Relaxed structures: amorphous Ge27Si22Se27Te24

A learned potential made each cell by melting and quenching, and DFT then relaxed it at 0 K.

A cell of the glass, with its volume free (27 Ge, 27 Se, 22 Si and 24 Te atoms), relaxed in r2SCAN+rVV10:
100
Lattice="14.2303 0 0 0 14.2303 0 0 0 14.2303" pbc="T T T"
Se 12.483 4.828 0.094
Te 5.508 9.229 0.116
Ge 7.324 13.128 0.418
Si 3.603 3.952 0.477
Ge 9.588 2.588 0.552
Se 5.077 5.621 1.122
Se 4.926 13.149 1.22
Se 8.588 7.466 1.272
Te 1.713 8.343 1.352
Te 0.765 1.835 1.657
Se 11.669 10.14 1.66
Si 10.88 4.32 1.785
Si 4.725 10.975 1.781
Te 11.287 13.664 1.833
Te 7.793 1.18 1.883
Ge 12.319 7.87 2.011
Se 8.304 11.313 2.089
Te 1.081 12.432 2.054
Si 2.78 3.051 2.441
Si 10.318 6.542 2.481
Si 2.556 10.43 2.535
Si 4.525 5.424 3.336
Si 6.449 10.705 3.34
Ge 12.788 11.628 3.312
Se 4.369 1.685 3.414
Ge 0.118 7.286 3.385
Se 7.898 4.244 3.553
Te 12.16 3.466 3.748
Se 2.329 4.868 3.784
Se 7.111 8.568 3.873
Ge 8.929 13.029 3.9
Ge 10.984 1.052 4.057
Ge 5.617 3.561 4.323
Ge 1.744 13.992 4.282
Ge 5.334 7.245 4.731
Te 14.087 9.532 4.938
Si 2.309 10.214 4.854
Te 10.196 6.878 4.992
Te 13.247 0.005 5.319
Te 6.57 12.257 5.335
Te 10.514 11.143 5.428
Si 8.626 4.999 5.561
Si 3.74 8.605 5.923
Se 2.591 12.203 5.876
Te 7.79 1.308 6.171
Ge 8.159 10.25 6.616
Se 2.68 6.743 6.74
Ge 5.694 3.113 6.755
Te 6.565 5.933 6.837
Se 2.666 1.451 6.908
Se 14.199 4.036 6.869
Ge 9.252 3.152 7.182
Ge 10.273 13.053 7.36
Te 13.018 7.597 7.531
Se 5.195 9.479 7.467
Ge 13.213 0.868 7.821
Si 0.911 2.353 8.1
Si 1.215 7.71 8.17
Ge 11.177 2.188 8.565
Se 1.4 9.935 8.572
Se 12.694 12.766 8.564
Se 5.594 13.87 8.587
Ge 13.351 5.313 8.761
Si 3.726 0.929 8.899
Te 8.821 11.49 9.004
Te 9.718 7.398 9.131
Ge 3.694 10.23 9.17
Te 7.871 3.745 9.345
Se 4.116 2.957 9.93
Si 4.366 12.456 9.931
Si 1.867 3.353 10.113
Ge 11.812 3.996 10.122
Te 1.299 5.943 10.162
Se 2.507 13.74 10.235
Si 9.706 5.157 10.351
Te 9.975 0.745 10.544
Ge 7.567 8.624 10.519
Ge 11.098 9.445 10.618
Si 12.116 13.568 10.653
Se 13.774 0.843 10.947
Se 4.063 8.619 10.896
Te 6.511 6.479 11.715
Se 5.679 11.905 11.688
Ge 12.873 2.952 12.121
Te 13.263 8.092 12.084
Si 8.72 5.551 12.413
Se 9.291 9.308 12.425
Ge 1.16 3.062 12.468
Si 4.218 10.279 12.476
Te 11.996 11.909 12.496
Te 2.025 11.386 12.719
Ge 11.157 1.454 13.145
Se 7.903 3.746 13.525
Se 2.016 5.09 13.482
Si 9.748 7.31 13.542
Ge 2.151 0.963 13.602
Se 4.369 2.12 13.646
Si 12.034 7.077 14.021
Ge 14.2 10.049 13.988
Ge 12.937 14.057 13.982

A cell of the glass, with its volume free (27 Ge, 27 Se, 22 Si and 24 Te atoms), relaxed in r2SCAN+rVV10:
100
Lattice="14.2224 0 0 0 14.2224 0 0 0 14.2224" pbc="T T T"
Te 1.817 12.723 0.088
Si 5.493 2.409 0.336
Te 6.358 8.222 0.261
Se 7.75 2.687 0.647
Te 13.862 5.664 0.606
Si 12.059 7.488 1.059
Ge 4.194 6.512 1.299
Te 9.713 6.592 1.391
Ge 0.088 2.998 1.619
Si 11.661 11.267 1.816
Ge 7.335 11.422 1.794
Ge 2.496 4.101 1.878
Si 11.647 0.768 2.223
Te 4.032 1.969 2.32
Se 6.034 13.356 2.343
Te 13.29 13.06 2.531
Si 12.323 9.134 2.745
Ge 6.435 9.291 2.731
Te 6.158 5.369 2.809
Se 4.026 9.497 2.762
Ge 9.537 11.85 2.779
Te 9.384 0.206 3.118
Te 0.572 9.407 3.15
Se 12.577 2.588 3.263
Si 9.38 6.937 3.916
Si 7.038 7.328 4.054
Te 1.806 5.323 4.16
Se 3.067 12.881 4.266
Si 5.36 13.189 4.513
Si 10.94 8.581 4.636
Si 3.802 10.766 4.66
Se 9.642 4.868 4.987
Se 2.142 1.725 5.282
Te 9.844 10.8 5.329
Se 5.904 11.156 5.484
Si 0.456 9.595 5.681
Se 6.121 0.675 5.796
Si 2.669 3.828 5.992
Se 4.998 4.075 6.116
Ge 8.275 13.648 6.144
Te 13.64 13.661 6.163
Se 6.454 7.669 6.281
Se 2.692 9.677 6.312
Se 14.063 7.479 6.492
Si 11.762 7.523 6.617
Se 9.829 1.357 6.745
Si 11.094 5.22 6.746
Te 13.035 3.655 6.805
Si 1.575 0.467 7.142
Si 5.08 6.067 7.217
Ge 13.818 11.262 7.267
Se 2.888 6.757 7.648
Ge 11.39 10.803 7.597
Se 3.074 13.249 7.912
Ge 8.135 2.682 8.084
Ge 11.752 0.669 8.323
Ge 1.951 4.313 8.254
Ge 7.904 13.053 8.643
Te 10.774 8.509 8.69
Se 1.125 1.8 8.935
Te 9.881 4.666 9.048
Ge 13.87 5.261 8.965
Ge 1.505 11.398 8.982
Se 6.831 9.324 9.236
Te 10.461 12.508 9.395
Se 4.923 1.802 9.549
Te 6.005 5.688 9.551
Ge 3.984 3.999 9.695
Te 0.308 8.762 9.94
Ge 2.811 7.697 10.055
Si 6.73 11.416 10.106
Te 8.437 0.93 10.27
Ge 11.314 2.596 10.367
Ge 2.717 0.541 10.535
Te 4.145 11.387 10.615
Te 14.139 12.979 10.635
Se 13.53 3.591 10.923
Ge 5.085 8.724 10.964
Ge 6.451 2.15 11.504
Se 1.716 5.965 11.476
Se 11.68 6.73 11.658
Si 3.129 4.207 11.87
Te 7.818 11.818 12.304
Si 0.318 9.34 12.436
Se 10.934 9.956 12.443
Se 2.272 2.294 12.492
Ge 10.501 3.004 12.816
Ge 12.342 4.715 12.752
Si 0.075 11.679 12.791
Ge 8.124 4.031 12.879
Se 10.858 13.647 12.986
Se 5.415 0.652 13.094
Si 12.421 8.351 13.093
Ge 3.655 11.19 13.288
Te 2.598 8.762 13.385
Te 5.035 4.781 13.484
Ge 12.039 11.688 13.718
Se 13.806 1.683 13.888
Ge 6.074 10.863 13.973
Si 11.572 1.247 14.157

A cell of the glass, with its volume free (27 Ge, 27 Se, 22 Si and 24 Te atoms), relaxed in r2SCAN+rVV10:
100
Lattice="14.4656 0 0 0 14.4656 0 0 0 14.4656" pbc="T T T"
Si 9.299 4.082 0.01
Ge 7.011 4.849 0.171
Se 2.37 6.145 0.205
Ge 1.606 14.073 0.627
Ge 11.837 13.406 0.942
Te 0.001 9.914 1.015
Te 5.464 3.153 1.318
Ge 11.758 9.32 1.642
Te 7.146 7.112 1.749
Se 2.405 1.543 1.786
Se 10.477 4.974 1.79
Ge 11.057 1.025 1.966
Te 13.277 2.203 2.55
Ge 7.832 2.667 2.505
Ge 11.772 11.644 2.621
Se 2.316 12.57 2.655
Te 3.582 9.146 2.777
Si 8.911 5.912 3.138
Si 1.082 9.198 3.098
Ge 5.463 5.474 3.303
Te 9.355 12.094 3.505
Si 2.057 0.201 3.602
Se 13.42 5.724 3.562
Ge 9.702 0.178 3.97
Te 7.114 0.657 3.995
Ge 14.212 0.461 4.212
Se 10.104 7.403 4.335
Ge 0.78 11.28 4.27
Se 7.579 4.52 4.401
Ge 0.557 7.249 4.369
Ge 13.196 12.673 4.387
Te 2.9 3.694 4.658
Si 11.721 5.896 5.106
Si 2.412 6.074 5.391
Ge 4.692 6.923 5.394
Ge 4.124 9.392 5.397
Se 5.713 11.282 5.433
Te 3.593 0.149 5.572
Se 10.928 3.843 5.553
Se 14.386 1.4 6.441
Si 2.126 2.023 6.436
Se 11.155 10.47 6.43
Si 11.855 12.664 6.383
Ge 10.219 14.421 6.422
Si 14.393 7.458 6.626
Se 7.879 8.557 6.712
Te 2.054 10.966 6.676
Ge 7.744 13.766 6.74
Se 12.209 7.016 7.049
Si 6.659 10.398 7.313
Se 1.487 6.01 7.493
Te 5.38 5.635 7.617
Si 0.229 9.465 7.712
Ge 10.602 4.165 8.055
Si 12.63 10.475 8.191
Te 7.508 1.537 8.299
Ge 10.194 1.693 8.272
Si 6.508 7.709 8.332
Se 13.028 12.733 8.361
Se 5.039 9.476 8.635
Te 2.883 2.77 8.715
Te 8.306 11.789 8.724
Te 13.166 3.599 8.755
Te 4.802 13.393 8.834
Se 1.072 8.853 9.716
Si 3.246 0.584 9.928
Se 1.301 13.884 10.001
Te 11.619 9.296 10.184
Te 7.891 7.493 10.38
Ge 13.615 7.633 10.537
Ge 6.771 13.071 10.536
Ge 10.161 1 10.732
Si 13.39 5.138 10.655
Se 3.759 7.237 10.971
Ge 7.596 1.055 11.137
Se 3.236 10.793 11.214
Te 10.868 12.984 11.217
Se 1.031 4.727 11.449
Si 5.833 7.247 11.824
Si 1.958 12.583 11.773
Ge 5.461 11.325 12.077
Te 3.882 1.507 12.218
Si 11.561 2.095 12.46
Si 12.027 4.43 12.497
Te 13.965 1.375 12.616
Se 9.894 5.302 12.591
Se 14.436 11.825 12.61
Se 5.734 5.143 12.7
Se 14.423 8.02 12.786
Ge 2.853 8.306 13.18
Si 3.213 13.82 13.328
Si 0.584 5.872 13.385
Te 5.925 9.104 13.543
Ge 10.198 12.802 13.707
Se 8.47 0.214 14.012
Te 10.104 10.191 14.093
Ge 13.855 13.707 14.051
Si 10.107 1.833 14.353
Se 13.237 4.919 14.415
Te 5.102 12.595 14.368

A cell of the glass, with its volume free (27 Ge, 27 Se, 22 Si and 24 Te atoms), relaxed in r2SCAN+rVV10:
100
Lattice="14.2931 0 0 0 14.2931 0 0 0 14.2931" pbc="T T T"
Se 1.793 9.745 0.072
Te 5.354 12.583 0.115
Si 5.471 10.07 0.172
Te 9.364 7.603 0.503
Se 5.654 2.117 0.595
Se 9.242 1.85 0.722
Se 13.084 7.966 0.882
Te 2.404 4.467 0.987
Ge 2.593 12.672 1.412
Se 6.187 6.106 1.464
Se 9.339 11.378 1.833
Ge 4.236 7.584 2.217
Se 6.005 9.458 2.274
Ge 8.593 3.2 2.622
Te 3.153 0.843 2.659
Se 14.275 12.966 2.693
Ge 6.151 3.949 2.911
Ge 11.458 10.535 2.931
Se 14.046 2.618 3.148
Te 10.736 4.596 3.232
Se 11.014 0.553 3.29
Se 0.991 9.202 3.493
Te 7.109 14.052 3.478
Si 0.77 0.606 3.614
Si 8.985 1.345 4.091
Si 11.938 2.491 4.054
Se 10.241 8.423 4.111
Se 3.422 11.562 4.28
Ge 0.944 11.447 4.725
Se 13.414 6.246 4.917
Si 3.579 13.729 4.85
Se 10.867 11.788 5.081
Te 7.424 5.457 5.152
Se 7.298 10.58 5.327
Si 0.384 8.149 5.374
Si 9.485 10.083 5.618
Si 5.757 14.119 5.63
Si 11.818 7.653 5.72
Te 4.426 8.114 5.702
Te 1.481 0.314 6.037
Te 3.758 3.812 6.182
Ge 9.381 1.594 6.454
Si 5.266 5.847 6.462
Ge 5.688 2.045 6.629
Te 11.859 2.5 6.574
Se 13.107 9.304 6.603
Ge 7.735 3.392 6.865
Si 2.198 8.026 6.884
Ge 7.084 12.444 6.99
Ge 9.501 13.452 7.168
Se 10.431 6.748 7.28
Si 9.582 8.85 7.665
Te 1.962 10.306 7.999
Te 3.822 13.317 8.305
Te 2.048 6.292 8.668
Ge 6.078 6.459 8.658
Ge 7.437 8.597 8.755
Ge 6.164 10.764 8.773
Te 5.536 1.115 9.064
Se 10.81 10.196 9.054
Ge 12.854 0.579 9.246
Te 1.133 2.127 9.293
Te 7.577 4.346 9.305
Si 3.971 9.912 9.492
Te 10.151 13.691 9.738
Ge 4.101 7.445 9.854
Se 11.467 5.516 10.316
Te 14.064 12.689 10.336
Ge 2.164 14.1 10.347
Ge 9.406 1.876 10.477
Si 10.424 9.142 11.022
Te 7.134 11.92 10.971
Se 8.209 8.273 11.169
Ge 11.841 1.632 11.341
Te 14.105 8.563 11.278
Si 11.881 7.386 11.533
Se 3.362 10.831 11.477
Se 0.572 4.824 11.585
Se 3.678 2.841 11.746
Ge 4.623 12.986 11.727
Si 1.362 2.601 11.777
Ge 12.43 4.017 11.923
Se 7.702 0.872 12.023
Ge 3.966 7.048 12.356
Te 11.068 10.924 12.668
Te 7.958 4.776 12.763
Ge 7.327 10.075 12.861
Ge 14.05 12.541 13.092
Ge 1.844 6.062 13.28
Ge 5.581 5.497 13.49
Se 1.948 13.791 13.512
Te 12.439 0.444 13.631
Si 7.6 2.43 13.612
Si 0.472 8.031 13.66
Si 4.253 3.575 13.807
Si 11.587 6.88 13.83
Ge 0.658 1.599 14.022
Se 11.769 4.619 14.137
Si 3.766 8.555 14.213
Si 9.348 10.102 14.274

A cell of the glass, with its volume free (27 Ge, 27 Se, 22 Si and 24 Te atoms), relaxed in r2SCAN+rVV10:
100
Lattice="14.3196 0 0 0 14.3196 0 0 0 14.3196" pbc="T T T"
Te 8.784 5.695 0.004
Se 11.779 11.78 0.052
Te 0.361 8.939 0.178
Te 6.505 2.081 0.735
Si 4.951 10.196 0.721
Te 2.893 14.166 0.999
Si 12.236 1.245 1.1
Ge 0.565 12.91 1.197
Te 9.754 0.569 1.539
Te 3.55 5.808 1.453
Ge 3.337 3.015 1.842
Ge 12.022 3.54 1.825
Ge 6.692 8.886 1.796
Ge 7.71 4.243 1.879
Se 8.604 10.271 1.865
Si 14.236 4.469 2.239
Se 3.224 10.543 2.326
Ge 0.608 10.569 2.325
Si 9.675 2.946 2.587
Se 13.471 14.316 2.562
Si 3.53 12.747 2.904
Ge 5.984 5.738 3.107
Te 0.15 6.718 3.334
Se 5.762 12.998 3.262
Se 1.332 2.999 3.42
Se 10.715 5.844 4.248
Si 6.343 8.605 4.33
Te 4.922 3.724 4.545
Se 4.092 8.149 4.543
Te 12.12 9.244 4.631
Te 8.817 2.437 4.932
Te 1.963 12.966 4.86
Ge 2.412 4.741 5.016
Ge 12.74 6.74 5.289
Si 5.69 12.173 5.402
Se 12.553 2.928 5.51
Si 10.571 4.058 5.619
Te 7.445 6.736 5.67
Se 7.11 10.39 5.664
Si 3.578 11.554 6.19
Se 10.762 12.384 6.418
Si 3.541 9.251 6.497
Ge 5.01 5.862 6.619
Se 1.33 8.726 6.601
Se 6.121 14.083 6.589
Si 11.804 10.38 6.788
Te 2.129 2.759 7.09
Ge 13.577 6.249 7.643
Se 9.985 4.924 7.66
Ge 12.489 2.307 7.856
Se 13.609 11.087 8.001
Se 13.601 0.237 8.107
Se 5.913 4.229 8.248
Si 12.122 12.838 8.227
Ge 14.296 3.911 8.278
Te 8.603 1.345 8.436
Ge 1.486 7.183 8.448
Te 10.338 8.961 8.363
Te 4.71 8.263 8.542
Te 3.077 12.284 8.546
Si 5.361 13.332 8.624
Si 4.018 3.171 8.842
Si 10.395 3.019 8.881
Ge 11.868 6.856 9.416
Te 7.196 11.783 9.426
Ge 4.974 1.097 9.779
Se 10.832 12.872 10.103
Se 8.148 6.845 10.27
Si 7.192 1.561 10.58
Se 0.557 3.913 10.608
Ge 5.758 9.879 10.561
Ge 10.801 10.521 10.556
Si 2.843 4.088 10.684
Te 14.066 7.917 10.702
Se 10.784 3.566 10.996
Si 13.054 10.14 11.332
Te 0.363 12.04 11.297
Ge 10.309 6.089 11.445
Te 3.586 6.355 11.46
Se 3.537 0.488 11.623
Se 7.193 3.659 11.567
Si 7.478 8.46 11.717
Ge 4.117 11.153 12.095
Te 8.113 14.254 12.226
Si 3.425 2.642 12.416
Ge 9.205 9.996 12.443
Te 12.683 1.095 12.959
Si 5.517 3.449 13.151
Ge 13.615 13.063 13.439
Se 3.808 9.062 13.467
Ge 8.897 2.113 13.576
Ge 5.003 5.754 13.6
Se 10.727 8.414 13.554
Si 12.555 9.787 13.567
Te 12.303 4.936 13.936
Ge 6.827 7.42 13.919
Se 5.899 11.948 13.904
Se 1.753 2.734 14.006
Ge 8.551 11.758 14.238
Ge 0.673 5.156 14.268

A cell of the glass, with its volume free (27 Ge, 27 Se, 22 Si and 24 Te atoms), relaxed in r2SCAN+rVV10:
100
Lattice="14.4087 0 0 0 14.4087 0 0 0 14.4087" pbc="T T T"
Te 3.268 1.473 0.227
Si 11.761 12.037 0.552
Te 8.267 10.124 0.748
Ge 3.68 5.71 0.911
Se 1.798 7.328 0.877
Si 13.846 11.099 1.169
Se 10.405 13.574 1.485
Se 6.231 3.783 1.778
Te 12.14 2.099 1.86
Te 0.87 13.003 1.861
Ge 8.11 2.186 2.103
Se 13.76 9.032 2.246
Te 6.727 13.793 2.223
Ge 8.764 12.124 2.415
Ge 10.199 3.856 2.636
Ge 11.378 9.629 2.751
Se 12.108 5.711 2.861
Ge 3.1 4.544 3.309
Se 8.158 6.599 3.257
Se 3.722 10.559 3.282
Si 6.592 4.929 3.712
Te 3.261 0.218 3.896
Ge 1.362 6.241 4.147
Ge 1.922 12.146 4.209
Se 4.745 6.075 4.308
Ge 11.347 7.601 4.265
Ge 0.834 8.772 4.488
Ge 5.465 13.5 4.546
Te 0.014 2.363 4.555
Ge 13.719 4.944 4.604
Se 7.071 9.876 4.638
Te 12.154 11.394 4.622
Si 9.825 12.226 4.609
Te 9.805 0.329 4.715
Si 5.158 11.115 4.888
Ge 9.647 4.028 5.146
Si 9.443 6.469 5.155
Se 7.285 3.568 5.391
Ge 2.493 2.996 5.469
Si 8.344 11.182 6.073
Te 13.115 8.052 6.178
Se 6.305 0.271 6.433
Te 1.694 5.465 6.756
Se 4.265 10.629 6.939
Si 10.506 0.471 7.087
Ge 13.345 5.412 7.061
Ge 8.75 7.637 7.15
Ge 13.736 2.282 7.28
Te 10.64 3.021 7.363
Si 7.329 12.876 7.368
Se 2.396 13.783 7.444
Te 12.871 14.147 7.482
Ge 1.826 1.73 7.585
Se 9.411 9.901 7.632
Te 6.521 6.716 8.116
Si 5.53 11.82 8.493
Se 9.123 13.684 8.591
Se 10.25 6.562 8.711
Se 5.091 3.647 8.778
Si 3.734 13.2 9.183
Ge 3.129 2.546 9.514
Te 3.018 7.453 9.488
Si 8.316 5.941 9.749
Se 8.424 3.631 10.034
Te 13.636 8.56 9.952
Se 6.198 10.37 10.123
Te 12.707 4.286 10.267
Te 2.227 11.415 10.312
Se 12.49 11.933 10.274
Si 6.304 3.062 10.601
Ge 3.96 0.568 10.741
Se 10.941 0.943 10.83
Ge 4.073 9.488 10.752
Se 6.306 0.825 11.089
Te 0.559 1.279 11.323
Ge 1.09 7.38 11.296
Ge 1.964 3.575 11.405
Ge 5.764 6.6 11.633
Si 0.194 5.15 11.681
Se 8.185 7.017 11.733
Si 12.962 10.197 11.708
Si 11.373 13.298 11.749
Ge 12.506 2.297 12.01
Se 9.323 12.432 12.251
Si 2.481 0.164 12.648
Se 5.771 4.142 12.591
Se 11.173 9.079 12.656
Si 2.091 12.214 12.855
Si 3.898 9.276 13.135
Ge 3.404 3.828 13.44
Si 1.683 8.567 13.366
Ge 0.3 10.582 13.384
Se 12.815 13.57 13.508
Te 9.841 4.336 13.574
Si 10.18 10.861 13.695
Te 8.685 1.849 13.904
Te 4.272 11.613 13.961
Si 12.075 3.354 14.141
Te 13.966 5.047 14.149
Te 5.489 7.612 14.187
